Relaxed crystal structures

K2Sn(CO3)2 (R-3m), relaxed in r2SCANh:
{"group": "R-3m", "cell": {"a": 5.379, "c": 19.254}, "sites": [["K", "6c", 0, 0, 0.2035], ["Sn", "3a", 0, 0, 0], ["C", "6c", 0, 0, 0.4189], ["O", "18h", 0.1381, 0.8619, 0.5804]]}

K2Ca(CO3)2 (R-3m), relaxed in r2SCANh:
{"group": "R-3m", "cell": {"a": 5.367, "c": 18.014}, "sites": [["K", "6c", 0, 0, 0.2084], ["Ca", "3a", 0, 0, 0], ["C", "6c", 0, 0, 0.4125], ["O", "18h", 0.1381, 0.8619, 0.5871]]}

KY(CO3)2 (P-6), relaxed in r2SCANh:
{"group": "P-6", "cell": {"a": 5.076, "c": 6.337}, "sites": [["Y", "1a", 0, 0, 0], ["K", "1f", "2/3", "1/3", 0.5], ["C", "2h", "1/3", "2/3", 0.2252], ["O", "6l", 0.2652, 0.3876, 0.226]]}

KSc(CO3)2 (P-6), relaxed in r2SCANh:
{"group": "P-6", "cell": {"a": 4.907, "c": 6.197}, "sites": [["Sc", "1a", 0, 0, 0], ["K", "1f", "2/3", "1/3", 0.5], ["C", "2h", "1/3", "2/3", 0.2167], ["O", "6l", 0.2481, 0.3742, 0.2187]]}

K2C3O7 (C2), relaxed in PBEsol:
{"group": "C2", "cell": {"a": 8.233, "b": 10.628, "c": 4.413, "beta": 116.81}, "sites": [["K", "2b", 0, 0.394, 0.5], ["K", "2b", 0, 0.8305, 0.5], ["C", "2a", 0, 0.1363, 0], ["O", "2a", 0, 0.2505, 0], ["O", "4c", 0.0983, 1.0611, 0.902], ["C", "4c", 0.2394, 0.1089, 0.8006], ["O", "4c", 0.2807, 0.221, 0.8454], ["O", "4c", 0.2891, 1.019, 0.687]]}
